Relaxed crystal structures

Na2Mn(SO4)2 (C2/c), relaxed in r2SCAN+U:
{"group": "C2/c", "cell": {"a": 10.068, "b": 8.135, "c": 8.67, "beta": 116.68}, "sites": [["Na", "8f", 0.1369, 0.0533, 0.4406], ["Mn", "4e", 0, 0.5791, 0.25], ["S", "8f", 0.1903, 0.2864, 0.1875], ["O", "8f", 0.1112, 0.1277, 0.1413], ["O", "8f", 0.1469, 0.3945, 0.0356], ["O", "8f", 0.1463, 0.2391, 0.73], ["O", "8f", 0.1541, 0.3692, 0.3171]]}

MnSO4 (Cmcm), relaxed in r2SCAN+U:
{"group": "Cmcm", "cell": {"a": 5.286, "b": 8.078, "c": 6.826}, "sites": [["Mn", "4a", 0, 0, 0], ["S", "4c", 0, 0.3536, 0.25], ["O", "8f", 0, 0.2545, 0.0709], ["O", "8g", 0.2302, 0.4622, 0.25]]}

MnO2 (Pnma), relaxed in r2SCAN+U:
{"group": "Pnma", "cell": {"a": 9.237, "b": 2.863, "c": 4.522}, "sites": [["Mn", "4c", 0.1347, 0.25, 0.0292], ["O", "4c", 0.2797, 0.25, 0.3224], ["O", "4c", 0.9657, 0.25, 0.7854]]}

NaMnO2 (P21/c), relaxed in r2SCAN+U:
{"group": "P2_1/c", "cell": {"a": 5.509, "b": 3.143, "c": 5.102, "beta": 105.5}, "sites": [["Mn", "2a", 0, 0, 0], ["Na", "2d", 0.5, 0.5, 0], ["O", "4e", 0.2011, 0.4569, 0.2471]]}

MnO2 (Pbcn), relaxed in r2SCAN+U:
{"group": "Pbcn", "cell": {"a": 4.285, "b": 5.31, "c": 4.811}, "sites": [["Mn", "4c", 0, 0.1418, 0.25], ["O", "8d", 0.2664, 0.386, 0.4209]]}

NaMnO2 (C2/c), relaxed in r2SCAN:
{"group": "I2/a", "cell": {"a": 10.984, "b": 3.128, "c": 5.086, "beta": 105.66}, "sites": [["Mn", "4a", 0, 0, 0], ["Na", "4e", 0.25, 0.5278, 0], ["O", "8f", 0.1006, 0.4507, 0.2483]]}

NaMnO2 (I41/amd), relaxed in r2SCAN+U:
{"group": "I4_1/amd", "origin": 2, "cell": {"a": 5.957, "c": 9.588}, "sites": [["Na", "8c", 0, 0, 0], ["Mn", "8d", 0, 0, 0.5], ["O", "16h", 0, 0.4613, 0.2522]]}
